Relaxed point defects in GeSi3 (P-3m1)

Each is one defect in a periodic cell, named by the atoms that it adds and removes. Nearby atoms may have rearranged, and its site needn't be the most stable one. Unless it was free, the lattice is the bulk crystal's, which may come from another functional.

One Ge vacancy (Ge53Si162, charge -1, atomic moments summing to 0.6 μB), loosely relaxed in r2SCAN+rVV10:
215
Lattice="11.6411 0 0 5.8206 10.0815 0 0 0 38.0181" pbc="T T T"
Ge 3.783 2.248 0.444
Ge 7.849 2.237 0.442
Ge 9.822 5.519 0.422
Ge 13.539 5.513 0.448
Ge 5.852 5.621 0.438
Ge 15.549 9.034 0.436
Ge 7.755 9.102 0.414
Ge 11.626 8.951 0.452
Ge 11.65 2.302 2.446
Ge 3.851 2.274 2.884
Ge 7.8 2.253 2.883
Ge 5.834 5.614 2.873
Ge 9.696 5.554 2.865
Ge 13.603 5.569 2.887
Ge 7.709 8.998 2.859
Ge 11.621 8.951 2.893
Ge 15.549 9.003 2.877
Ge 3.853 0.014 3.727
Ge 7.753 0.001 3.73
Ge 11.633 0.16 3.689
Ge 9.805 3.302 3.725
Ge 13.49 3.316 3.736
Ge 5.833 3.365 3.724
Ge 7.783 6.746 3.716
Ge 11.64 6.694 3.727
Ge 15.533 6.748 3.726
Si 3.878 0.007 6.127
Si 7.764 0.005 6.129
Si 11.643 0.028 6.099
Si 1.946 3.369 6.128
Si 5.828 3.368 6.127
Si 9.707 3.364 6.122
Si 3.889 6.732 6.127
Si 7.762 6.729 6.121
Si 11.644 6.719 6.127
Si 1.938 1.13 6.892
Si 5.82 1.123 6.889
Si 9.704 1.127 6.893
Si 3.885 4.488 6.889
Si 7.767 4.486 6.888
Si 11.643 4.478 6.896
Si 9.703 7.845 6.888
Si 13.581 7.844 6.889
Si 5.825 7.865 6.876
Si 1.941 1.124 9.246
Si 5.821 1.125 9.245
Si 9.7 1.122 9.246
Si 3.887 4.488 9.245
Si 7.761 4.485 9.245
Si 11.642 4.483 9.248
Si 9.702 7.844 9.245
Si 13.583 7.844 9.245
Si 5.823 7.85 9.238
Si 3.879 2.244 10.015
Si 7.76 2.243 10.017
Si 11.639 2.241 10.019
Si 5.822 5.608 10.016
Si 9.701 5.602 10.017
Si 13.581 5.601 10.016
Si 7.76 8.964 10.016
Si 11.641 8.963 10.015
Si 15.521 8.963 10.017
Si 3.881 2.244 12.369
Si 7.761 2.243 12.37
Si 11.641 2.241 12.372
Si 5.823 5.607 12.37
Si 9.7 5.602 12.371
Si 13.583 5.602 12.37
Si 7.76 8.963 12.371
Si 11.642 8.963 12.37
Si 15.522 8.962 12.371
Si 3.879 0.001 13.14
Si 7.76 0.001 13.141
Si 11.639 -0.001 13.143
Si 5.819 3.363 13.139
Si 9.699 3.361 13.143
Si 13.579 3.361 13.143
Si 7.76 6.722 13.144
Si 11.64 6.721 13.14
Si 15.52 6.721 13.143
Si 0.001 0.001 15.498
Si 3.881 0.002 15.495
Si 7.762 0.002 15.496
Si 1.941 3.363 15.498
Si 5.821 3.364 15.495
Si 9.701 3.363 15.498
Si 3.882 6.722 15.497
Si 7.761 6.723 15.498
Si 11.642 6.723 15.495
Si 1.939 1.121 16.268
Si 5.819 1.121 16.266
Si 9.7 1.121 16.269
Si 3.88 4.481 16.269
Si 7.759 4.481 16.269
Si 11.64 4.481 16.269
Si 5.82 7.841 16.27
Si 9.7 7.842 16.267
Si 13.58 7.841 16.267
Si 1.941 1.122 18.623
Si 5.822 1.123 18.621
Si 9.702 1.122 18.624
Si 3.882 4.483 18.623
Si 7.761 4.483 18.623
Si 11.642 4.483 18.623
Si 5.822 7.842 18.624
Si 9.702 7.844 18.621
Si 13.583 7.844 18.621
Si 3.88 2.24 19.392
Si 7.759 2.241 19.393
Si 11.64 2.241 19.393
Si 5.819 5.601 19.396
Si 9.699 5.602 19.392
Si 13.581 5.602 19.392
Si 7.76 8.961 19.394
Si 11.641 8.962 19.391
Si 15.521 8.961 19.393
Si 3.882 2.241 21.747
Si 7.761 2.241 21.748
Si 11.642 2.242 21.748
Si 9.702 5.603 21.747
Si 13.582 5.602 21.746
Si 7.762 8.962 21.749
Si 11.643 8.963 21.745
Si 15.522 8.962 21.748
Si 5.821 5.601 21.75
Si -0.001 0 22.518
Si 3.881 -0.001 22.517
Si 7.76 -0.001 22.518
Si 1.94 3.361 22.517
Si 5.82 3.359 22.522
Si 9.699 3.361 22.518
Si 7.76 6.72 22.52
Si 11.64 6.721 22.517
Si 15.52 6.72 22.52
Si 0.002 0.002 24.872
Si 3.882 0 24.871
Si 7.762 0.001 24.872
Si 1.942 3.362 24.872
Si 5.822 3.36 24.878
Si 9.703 3.362 24.873
Si 3.882 6.722 24.876
Si 7.762 6.722 24.875
Si 11.642 6.723 24.871
Si 1.941 1.12 25.642
Si 5.82 1.116 25.646
Si 9.7 1.12 25.642
Si 3.879 4.48 25.647
Si 7.761 4.48 25.647
Si 11.641 4.482 25.642
Si 5.82 7.842 25.646
Si 9.701 7.841 25.643
Si 13.579 7.841 25.643
Si 1.941 1.12 27.995
Si 5.82 1.114 28
Si 9.701 1.12 27.995
Si 3.881 4.48 28.002
Si 7.761 4.479 28.001
Si 11.642 4.482 27.995
Si 5.82 7.842 28
Si 9.701 7.84 27.997
Si 13.579 7.841 27.997
Si 3.881 2.236 28.768
Si 7.757 2.234 28.768
Si 11.64 2.24 28.763
Si 5.82 5.6 28.771
Si 9.701 5.6 28.769
Si 13.579 5.602 28.769
Si 7.761 8.96 28.767
Si 11.637 8.954 28.78
Si 15.516 8.96 28.767
Si 3.88 2.235 31.123
Si 7.757 2.233 31.123
Si 11.641 2.239 31.114
Si 5.82 5.599 31.127
Si 9.7 5.597 31.124
Si 13.578 5.599 31.125
Si 11.635 8.948 31.145
Si 7.761 8.96 31.121
Si 15.515 8.959 31.121
Si 1.94 3.357 31.878
Si 5.818 3.355 31.888
Si 9.696 3.354 31.875
Si 7.76 6.719 31.891
Si 11.637 6.7 31.919
Si 15.517 6.718 31.888
Si 9.693 10.078 31.904
Si 13.575 10.074 31.9
Si 17.457 10.077 31.87
Ge 3.852 0.002 34.312
Ge 11.65 0.023 34.258
Ge 9.727 3.348 34.266
Ge 13.563 3.344 34.268
Ge 5.827 3.367 34.288
Ge 3.892 6.719 34.289
Ge 7.765 6.722 34.292
Ge 11.636 6.659 34.335
Ge 13.566 10.064 34.308
Ge 3.865 4.469 35.143
Ge 1.92 1.135 35.226
Ge 5.806 1.123 35.16
Ge 9.704 1.114 35.166
Ge 7.785 4.472 35.151
Ge 9.712 7.837 35.172
Ge 13.575 7.815 35.164
Ge 5.826 7.865 35.152
Ge 11.648 4.412 35.265
Ge 5.788 1.105 37.598
Ge 9.967 1.263 37.608
Ge 3.883 4.48 37.586
Ge 7.792 4.477 37.598
Ge 9.668 7.815 37.611
Ge 13.553 7.811 37.6
Ge 5.832 7.869 37.599
Ge 1.508 1.378 37.672
Ge 11.663 3.931 37.746

One Si vacancy (Ge54Si161, charge -1, atomic moments summing to 0.6 μB), loosely relaxed in r2SCAN+rVV10:
215
Lattice="11.6411 0 0 5.8206 10.0815 0 0 0 38.0181" pbc="T T T"
Ge 3.847 2.227 0.435
Ge 7.77 2.24 0.438
Ge 5.818 5.617 0.441
Ge 9.711 5.602 0.443
Ge 13.569 5.576 0.444
Ge 11.619 8.972 0.439
Ge 15.525 8.961 0.442
Ge 11.628 2.178 0.606
Ge 7.723 8.968 0.57
Ge 3.831 2.219 2.876
Ge 7.776 2.268 2.884
Ge 5.847 5.596 2.889
Ge 9.693 5.591 2.873
Ge 13.563 5.567 2.878
Ge 11.606 8.965 2.873
Ge 15.774 9.081 2.884
Ge 11.566 1.695 3.121
Ge 7.268 9.133 3.053
Ge 7.857 0.016 3.719
Ge 5.804 3.35 3.737
Ge 9.804 3.337 3.703
Ge 13.48 3.27 3.725
Ge 11.647 6.728 3.739
Ge 3.921 6.78 3.715
Ge 7.791 6.814 3.698
Ge 9.568 10.057 3.728
Ge 0.04 0.059 5.85
Si 3.885 0.014 6.127
Si 7.786 0.02 6.118
Si 1.957 3.371 6.122
Si 5.827 3.368 6.131
Si 9.692 3.379 6.103
Si 3.907 6.742 6.113
Si 7.765 6.719 6.099
Si 11.65 6.729 6.136
Si 9.731 1.139 6.843
Si 5.844 7.886 6.816
Si 1.95 1.136 6.875
Si 5.834 1.121 6.871
Si 3.887 4.502 6.872
Si 7.768 4.494 6.881
Si 11.643 4.478 6.877
Si 9.697 7.847 6.877
Si 13.598 7.854 6.873
Si 1.945 1.128 9.225
Si 5.831 1.122 9.227
Si 9.717 1.127 9.204
Si 3.887 4.493 9.227
Si 7.761 4.485 9.233
Si 11.645 4.488 9.229
Si 9.708 7.844 9.23
Si 13.591 7.848 9.227
Si 5.831 7.865 9.185
Si 3.888 2.247 9.99
Si 7.771 2.24 9.991
Si 11.646 2.244 9.992
Si 5.824 5.622 9.984
Si 9.702 5.603 10
Si 13.584 5.607 9.998
Si 7.764 8.968 9.988
Si 11.646 8.963 9.999
Si 15.533 8.97 9.981
Si 3.885 2.244 12.345
Si 7.766 2.24 12.347
Si 11.643 2.241 12.346
Si 5.822 5.611 12.342
Si 7.762 8.963 12.343
Si 15.527 8.965 12.338
Si 9.702 5.602 12.352
Si 13.584 5.605 12.351
Si 11.645 8.962 12.351
Si 0.001 0 13.119
Si 3.881 0.001 13.116
Si 7.765 -0.001 13.118
Si 1.941 3.361 13.117
Si 5.824 3.365 13.111
Si 9.703 3.36 13.121
Si 7.76 6.724 13.12
Si 11.641 6.721 13.123
Si 15.523 6.725 13.119
Si 0.003 0.002 15.475
Si 3.883 0.003 15.471
Si 7.766 0.002 15.473
Si 1.944 3.362 15.472
Si 5.825 3.365 15.469
Si 9.705 3.362 15.475
Si 3.884 6.724 15.473
Si 7.764 6.724 15.475
Si 11.645 6.723 15.477
Si 1.942 1.121 16.245
Si 5.823 1.122 16.24
Si 9.703 1.12 16.247
Si 3.883 4.482 16.242
Si 7.763 4.482 16.244
Si 11.644 4.48 16.244
Si 5.822 7.842 16.247
Si 9.703 7.843 16.244
Si 13.584 7.842 16.246
Si 1.944 1.122 18.599
Si 5.825 1.123 18.596
Si 9.705 1.122 18.601
Si 3.885 4.482 18.597
Si 7.764 4.482 18.598
Si 11.646 4.482 18.599
Si 5.825 7.843 18.601
Si 9.705 7.844 18.599
Si 13.586 7.843 18.6
Si 3.883 2.241 19.371
Si 7.762 2.24 19.371
Si 11.644 2.24 19.372
Si 5.823 5.6 19.371
Si 9.703 5.601 19.369
Si 13.584 5.601 19.37
Si 7.763 8.962 19.372
Si 11.644 8.963 19.369
Si 15.524 8.962 19.373
Si 3.884 2.243 21.727
Si 7.762 2.242 21.728
Si 11.643 2.243 21.728
Si 5.823 5.602 21.728
Si 9.704 5.602 21.726
Si 13.584 5.602 21.726
Si 7.764 8.962 21.729
Si 11.644 8.964 21.726
Si 15.524 8.963 21.729
Si 0.001 0.001 22.5
Si 3.882 0.001 22.5
Si 7.761 0 22.501
Si 1.942 3.361 22.499
Si 5.821 3.361 22.504
Si 9.701 3.361 22.5
Si 3.881 6.721 22.501
Si 7.761 6.72 22.5
Si 11.642 6.722 22.498
Si 0.004 0.002 24.854
Si 3.884 0.002 24.855
Si 7.764 0.001 24.857
Si 1.944 3.363 24.854
Si 5.824 3.362 24.86
Si 9.705 3.362 24.855
Si 3.884 6.722 24.857
Si 7.765 6.722 24.855
Si 11.645 6.723 24.853
Si 1.942 1.121 25.625
Si 5.822 1.119 25.63
Si 9.703 1.12 25.627
Si 3.881 4.481 25.629
Si 7.763 4.481 25.629
Si 11.643 4.482 25.626
Si 5.823 7.842 25.627
Si 9.704 7.841 25.626
Si 13.583 7.841 25.629
Si 1.944 1.122 27.98
Si 5.824 1.12 27.986
Si 9.705 1.122 27.982
Si 3.883 4.482 27.985
Si 7.764 4.483 27.985
Si 11.645 4.483 27.98
Si 5.824 7.844 27.982
Si 9.705 7.843 27.98
Si 13.584 7.842 27.984
Si 3.882 2.24 28.757
Si 7.763 2.24 28.756
Si 11.643 2.242 28.753
Si 5.821 5.602 28.756
Si 9.704 5.602 28.754
Si 13.581 5.601 28.758
Si 7.763 8.962 28.753
Si 11.642 8.959 28.76
Si 15.522 8.962 28.755
Si 3.881 2.241 31.114
Si 7.763 2.24 31.113
Si 11.643 2.241 31.11
Si 5.822 5.603 31.112
Si 9.706 5.603 31.112
Si 13.578 5.601 31.117
Si 7.763 8.964 31.109
Si 11.64 8.957 31.119
Si 15.522 8.962 31.112
Si 0 -0.001 31.875
Si 3.879 0 31.883
Si 1.939 3.359 31.882
Si 5.821 3.361 31.876
Si 9.703 3.362 31.875
Si 7.764 6.721 31.873
Si 11.64 6.717 31.899
Si 15.518 6.72 31.877
Si 13.579 10.079 31.88
Ge 3.871 -0.001 34.284
Ge 11.636 0 34.274
Ge 5.821 3.363 34.276
Ge 9.702 3.362 34.275
Ge 13.574 3.352 34.284
Ge 7.767 6.725 34.271
Ge 11.634 6.709 34.313
Ge 15.516 6.718 34.277
Ge 13.575 10.08 34.281
Ge 9.696 1.123 35.148
Ge 5.821 7.837 35.138
Ge 1.928 1.113 35.17
Ge 5.812 1.122 35.152
Ge 3.873 4.476 35.152
Ge 7.762 4.485 35.15
Ge 11.639 4.458 35.19
Ge 9.691 7.847 35.179
Ge 13.581 7.841 35.167
Ge 1.894 1.094 37.62
Ge 5.811 1.137 37.595
Ge 9.719 1.12 37.59
Ge 11.628 4.407 37.648
Ge 3.883 4.473 37.596
Ge 7.759 4.487 37.594
Ge 13.558 7.826 37.618
Ge 5.83 7.859 37.575
Ge 9.653 7.854 37.632

One interstitial Si atom (Ge54Si163, charge +2), loosely relaxed in r2SCAN+rVV10:
217
Lattice="11.6411 0 0 5.8206 10.0815 0 0 0 38.0181" pbc="T T T"
Ge 3.878 2.238 0.257
Ge 7.758 2.237 0.406
Ge 11.636 2.241 0.404
Ge 5.818 5.599 0.405
Ge 9.689 5.591 0.411
Ge 13.564 5.599 0.404
Ge 11.631 8.946 0.405
Ge 7.759 8.953 0.403
Ge 15.513 8.956 0.414
Ge 3.876 2.236 2.718
Ge 7.787 2.213 2.846
Ge 11.606 2.214 2.846
Ge 5.81 5.637 2.845
Ge 9.697 5.595 2.847
Ge 13.59 5.64 2.845
Ge 7.72 8.943 2.845
Ge 11.677 8.946 2.847
Ge 15.521 8.963 2.853
Ge 5.863 3.385 3.715
Ge 9.694 3.369 3.747
Ge 13.528 3.389 3.708
Ge 7.767 6.708 3.747
Ge 11.625 6.709 3.749
Ge 9.698 10.019 3.708
Ge 15.521 6.734 3.754
Ge 13.59 10.074 3.754
Ge 17.45 10.075 3.753
Si 3.867 2.236 5.255
Si 9.693 3.345 6.144
Si 7.745 6.721 6.143
Si 11.644 6.722 6.142
Si 15.52 6.742 6.148
Si 13.599 10.07 6.148
Si 17.443 10.07 6.145
Si 5.872 3.388 6.176
Si 13.521 3.396 6.182
Si 9.702 10.011 6.182
Si 1.908 1.101 6.949
Si 9.7 1.116 6.935
Si 5.818 7.84 6.935
Si 13.571 7.835 6.935
Si 5.85 1.103 6.951
Si 3.88 4.513 6.952
Si 7.823 4.513 6.955
Si 11.566 4.501 6.955
Si 9.685 7.767 6.955
Si 1.939 1.119 9.305
Si 5.817 1.118 9.305
Si 9.696 1.114 9.285
Si 3.877 4.479 9.306
Si 7.76 4.479 9.303
Si 11.632 4.477 9.304
Si 5.814 7.84 9.285
Si 9.694 7.835 9.303
Si 13.577 7.839 9.285
Si 3.876 2.238 10.062
Si 7.76 2.236 10.056
Si 11.63 2.234 10.055
Si 5.818 5.602 10.056
Si 9.694 5.597 10.073
Si 13.571 5.601 10.054
Si 7.751 8.954 10.055
Si 11.636 8.952 10.056
Si 15.514 8.957 10.054
Si 3.877 2.239 12.413
Si 7.757 2.238 12.409
Si 11.639 2.238 12.408
Si 5.816 5.599 12.409
Si 9.699 5.6 12.42
Si 13.578 5.598 12.407
Si 7.756 8.962 12.408
Si 11.637 8.961 12.408
Si 15.517 8.959 12.405
Si 5.816 3.358 13.171
Si 9.696 3.356 13.171
Si 13.575 3.358 13.171
Si 7.754 6.719 13.171
Si 11.638 6.719 13.173
Si 15.515 6.718 13.17
Si 9.695 10.078 13.171
Si 13.576 10.078 13.17
Si 17.454 10.078 13.169
Si 5.817 3.359 15.522
Si 9.698 3.357 15.523
Si 13.578 3.358 15.522
Si 7.756 6.721 15.523
Si 11.639 6.721 15.524
Si 15.519 6.72 15.521
Si 9.697 10.08 15.522
Si 13.579 10.08 15.522
Si 17.458 10.08 15.521
Si 1.934 1.117 16.286
Si 5.815 1.117 16.284
Si 9.696 1.116 16.286
Si 3.875 4.478 16.284
Si 7.756 4.478 16.284
Si 11.636 4.478 16.285
Si 5.815 7.839 16.286
Si 9.696 7.839 16.285
Si 13.577 7.839 16.286
Si 1.937 1.119 18.638
Si 5.818 1.119 18.636
Si 9.697 1.118 18.638
Si 3.877 4.479 18.636
Si 7.758 4.48 18.636
Si 11.638 4.479 18.637
Si 5.816 7.84 18.638
Si 9.697 7.84 18.638
Si 13.579 7.84 18.638
Si 3.876 2.238 19.4
Si 7.756 2.238 19.4
Si 11.636 2.238 19.399
Si 5.815 5.598 19.4
Si 9.696 5.598 19.4
Si 13.577 5.598 19.399
Si 7.755 8.959 19.4
Si 11.637 8.959 19.399
Si 15.516 8.959 19.402
Si 3.879 2.241 21.752
Si 7.761 2.241 21.752
Si 11.642 2.24 21.751
Si 5.821 5.601 21.752
Si 9.7 5.601 21.752
Si 13.582 5.601 21.751
Si 7.761 8.963 21.752
Si 11.641 8.962 21.751
Si 15.522 8.962 21.753
Si -0.001 -0.001 22.516
Si 3.879 -0.001 22.516
Si 7.759 0 22.515
Si 5.819 3.359 22.515
Si 9.7 3.359 22.514
Si 13.579 3.36 22.516
Si 3.879 6.72 22.515
Si 7.759 6.721 22.514
Si 11.64 6.72 22.514
Si 0.001 0.001 24.867
Si 3.882 0.001 24.868
Si 7.761 0.001 24.866
Si 1.941 3.362 24.868
Si 5.821 3.362 24.867
Si 9.701 3.363 24.866
Si 3.881 6.721 24.867
Si 7.762 6.721 24.865
Si 11.641 6.722 24.865
Si 1.94 1.12 25.628
Si 5.82 1.12 25.629
Si 9.7 1.121 25.625
Si 3.88 4.48 25.629
Si 7.76 4.48 25.629
Si 11.64 4.481 25.628
Si 5.82 7.84 25.626
Si 9.7 7.84 25.628
Si 13.579 7.84 25.626
Si 1.941 1.121 27.979
Si 5.821 1.12 27.981
Si 9.701 1.122 27.976
Si 3.88 4.481 27.981
Si 7.762 4.482 27.981
Si 11.641 4.481 27.98
Si 5.822 7.84 27.976
Si 9.701 7.841 27.979
Si 13.582 7.842 27.977
Si 3.879 2.239 28.743
Si 7.76 2.239 28.741
Si 11.64 2.239 28.741
Si 5.819 5.6 28.741
Si 9.7 5.6 28.744
Si 13.579 5.601 28.741
Si 7.759 8.96 28.74
Si 11.64 8.959 28.74
Si 15.522 8.961 28.733
Si 3.88 2.239 31.097
Si 7.76 2.24 31.094
Si 11.639 2.239 31.094
Si 5.82 5.6 31.095
Si 9.699 5.599 31.098
Si 13.579 5.6 31.095
Si 7.759 8.958 31.093
Si 11.64 8.959 31.094
Si 15.522 8.96 31.083
Si 13.577 3.358 31.848
Si 15.518 6.721 31.842
Si 9.697 10.076 31.847
Si 13.581 10.077 31.842
Si 17.457 10.077 31.843
Si 5.818 3.358 31.851
Si 9.697 3.357 31.854
Si 7.757 6.718 31.854
Si 11.637 6.718 31.853
Ge 5.814 3.355 34.249
Ge 13.572 3.357 34.244
Ge 15.515 6.724 34.239
Ge 9.695 10.072 34.243
Ge 13.582 10.073 34.237
Ge 17.45 10.074 34.238
Ge 9.693 3.353 34.252
Ge 7.752 6.715 34.252
Ge 11.633 6.716 34.251
Ge 1.928 1.111 35.094
Ge 5.818 1.108 35.098
Ge 9.693 1.113 35.116
Ge 3.87 4.482 35.099
Ge 7.751 4.473 35.116
Ge 11.632 4.474 35.114
Ge 5.811 7.837 35.115
Ge 9.691 7.835 35.115
Ge 13.573 7.836 35.11
Ge 1.911 1.101 37.532
Ge 5.846 1.093 37.537
Ge 3.871 4.516 37.538
Ge 9.699 1.111 37.559
Ge 7.754 4.475 37.556
Ge 11.629 4.478 37.554
Ge 5.812 7.843 37.558
Ge 9.695 7.828 37.555
Ge 13.579 7.84 37.552

One interstitial Si atom (Ge54Si163, charge +1, atomic moments summing to 0.3 μB), loosely relaxed in r2SCAN+rVV10:
217
Lattice="11.6411 0 0 5.8206 10.0815 0 0 0 38.0181" pbc="T T T"
Ge 3.878 2.245 0.275
Ge 7.753 2.236 0.417
Ge 11.639 2.241 0.414
Ge 5.815 5.599 0.417
Ge 9.69 5.594 0.423
Ge 13.573 5.6 0.414
Ge 11.646 8.949 0.402
Ge 7.754 8.956 0.401
Ge 15.519 8.959 0.425
Ge 3.868 2.208 2.741
Ge 7.732 8.938 2.84
Ge 11.671 8.94 2.841
Ge 7.77 2.22 2.861
Ge 11.61 2.221 2.859
Ge 5.808 5.619 2.862
Ge 9.701 5.599 2.862
Ge 13.59 5.616 2.86
Ge 15.52 8.959 2.867
Ge 5.84 3.371 3.747
Ge 9.688 3.367 3.75
Ge 13.536 3.374 3.74
Ge 7.762 6.707 3.747
Ge 9.703 10.007 3.719
Ge 5.817 10.071 3.748
Ge 13.581 10.072 3.75
Ge 11.636 6.708 3.752
Ge 15.518 6.727 3.763
Si 3.879 2.256 5.315
Si 7.768 0 6.147
Si 11.637 0.006 6.145
Si 9.683 3.354 6.146
Si 7.755 6.724 6.145
Si 11.635 6.721 6.146
Si 5.871 3.425 6.213
Si 13.527 3.44 6.207
Si 15.524 6.751 6.16
Si 9.707 10.007 6.164
Si 1.931 1.13 6.936
Si 5.833 1.123 6.939
Si 9.699 1.119 6.922
Si 7.83 4.517 6.95
Si 11.548 4.498 6.947
Si 13.563 7.841 6.92
Si 5.829 7.851 6.922
Si 3.875 4.517 6.95
Si 9.685 7.771 6.964
Si 1.94 1.122 9.293
Si 5.818 1.118 9.294
Si 9.696 1.113 9.273
Si 3.878 4.486 9.299
Si 7.765 4.479 9.297
Si 11.625 4.478 9.294
Si 5.815 7.837 9.274
Si 9.693 7.822 9.309
Si 13.574 7.834 9.273
Si 3.878 2.241 10.048
Si 7.761 2.234 10.047
Si 11.628 2.234 10.042
Si 5.822 5.597 10.049
Si 13.566 5.595 10.045
Si 7.751 8.954 10.046
Si 11.634 8.95 10.047
Si 15.512 8.952 10.041
Si 9.696 5.588 10.079
Si 3.878 2.236 12.401
Si 7.758 2.236 12.4
Si 11.638 2.237 12.397
Si 5.818 5.6 12.401
Si 9.699 5.595 12.421
Si 13.576 5.598 12.398
Si 7.756 8.96 12.399
Si 11.638 8.957 12.4
Si 15.517 8.958 12.394
Si 5.816 3.356 13.161
Si 9.696 3.352 13.17
Si 13.576 3.356 13.161
Si 7.755 6.718 13.168
Si 11.638 6.717 13.169
Si 15.515 6.716 13.162
Si 9.696 10.076 13.162
Si 13.576 10.076 13.163
Si 17.455 10.077 13.162
Si 1.937 3.357 15.513
Si 5.818 3.358 15.513
Si 9.698 3.354 15.521
Si 7.756 6.72 15.519
Si 11.639 6.719 15.519
Si 15.519 6.719 15.514
Si 9.697 10.079 15.514
Si 13.579 10.079 15.516
Si 17.458 10.079 15.515
Si 1.935 1.116 16.281
Si 5.815 1.116 16.279
Si 9.696 1.114 16.284
Si 3.875 4.477 16.278
Si 7.756 4.477 16.279
Si 11.637 4.476 16.281
Si 5.815 7.838 16.282
Si 9.696 7.839 16.282
Si 13.577 7.837 16.282
Si 1.937 1.118 18.633
Si 5.818 1.118 18.631
Si 9.698 1.117 18.635
Si 3.878 4.478 18.631
Si 7.758 4.478 18.631
Si 11.638 4.478 18.632
Si 5.816 7.839 18.634
Si 9.698 7.839 18.633
Si 13.579 7.839 18.633
Si 3.876 2.237 19.397
Si 7.755 2.237 19.397
Si 11.636 2.237 19.397
Si 5.816 5.597 19.397
Si 9.696 5.597 19.397
Si 13.577 5.597 19.397
Si 7.756 8.958 19.398
Si 11.637 8.958 19.397
Si 15.516 8.957 19.4
Si 3.88 2.24 21.75
Si 7.76 2.24 21.749
Si 11.642 2.24 21.749
Si 5.82 5.601 21.749
Si 9.7 5.601 21.749
Si 13.582 5.601 21.749
Si 7.761 8.962 21.75
Si 11.641 8.962 21.749
Si 15.522 8.962 21.751
Si -0.001 -0.001 22.516
Si 7.759 -0.001 22.514
Si 5.819 3.359 22.514
Si 9.7 3.359 22.513
Si 13.579 3.359 22.515
Si 3.879 6.72 22.515
Si 7.759 6.72 22.513
Si 11.639 6.72 22.513
Si 9.7 10.08 22.515
Si 0 0 24.867
Si 3.881 0.001 24.867
Si 7.76 0 24.865
Si 1.941 3.361 24.867
Si 5.821 3.361 24.866
Si 9.701 3.362 24.864
Si 3.88 6.72 24.865
Si 7.762 6.72 24.864
Si 11.64 6.721 24.863
Si 1.939 1.119 25.629
Si 5.819 1.119 25.63
Si 9.698 1.12 25.625
Si 3.879 4.479 25.63
Si 7.759 4.479 25.629
Si 11.639 4.48 25.628
Si 5.82 7.839 25.625
Si 9.699 7.84 25.628
Si 13.578 7.839 25.626
Si 1.941 1.121 27.98
Si 5.82 1.12 27.981
Si 9.7 1.123 27.975
Si 3.88 4.481 27.981
Si 7.762 4.481 27.98
Si 11.641 4.48 27.979
Si 5.822 7.84 27.975
Si 9.7 7.841 27.98
Si 13.581 7.841 27.976
Si 3.878 2.239 28.747
Si 7.759 2.239 28.743
Si 11.638 2.239 28.743
Si 5.82 5.599 28.742
Si 9.7 5.6 28.746
Si 13.578 5.6 28.742
Si 7.758 8.96 28.743
Si 11.639 8.959 28.743
Si 15.521 8.961 28.729
Si 3.878 2.239 31.101
Si 7.759 2.239 31.096
Si 11.638 2.24 31.096
Si 5.82 5.599 31.094
Si 9.699 5.599 31.1
Si 13.577 5.6 31.094
Si 7.758 8.958 31.096
Si 11.64 8.958 31.096
Si 15.521 8.961 31.077
Si 15.518 6.722 31.837
Si 13.583 10.075 31.844
Si 17.454 10.077 31.844
Si 5.817 3.358 31.856
Si 9.696 3.357 31.858
Si 13.575 3.359 31.854
Si 7.756 6.717 31.858
Si 11.637 6.717 31.859
Si 9.697 10.076 31.854
Ge 15.516 6.727 34.229
Ge 13.583 10.072 34.239
Ge 17.449 10.074 34.238
Ge 5.814 3.356 34.253
Ge 9.692 3.354 34.257
Ge 13.572 3.359 34.251
Ge 7.751 6.716 34.257
Ge 11.634 6.715 34.257
Ge 9.696 10.071 34.251
Ge 1.926 1.11 35.1
Ge 5.821 1.107 35.103
Ge 9.693 1.112 35.124
Ge 3.871 4.491 35.099
Ge 7.751 4.475 35.126
Ge 11.631 4.473 35.125
Ge 5.807 7.837 35.117
Ge 9.691 7.833 35.125
Ge 13.577 7.834 35.115
Ge 1.917 1.107 37.534
Ge 5.841 1.098 37.537
Ge 3.874 4.514 37.534
Ge 9.699 1.116 37.569
Ge 7.753 4.475 37.568
Ge 11.633 4.482 37.567
Ge 5.812 7.84 37.559
Ge 9.7 7.832 37.566
Ge 13.591 7.839 37.555
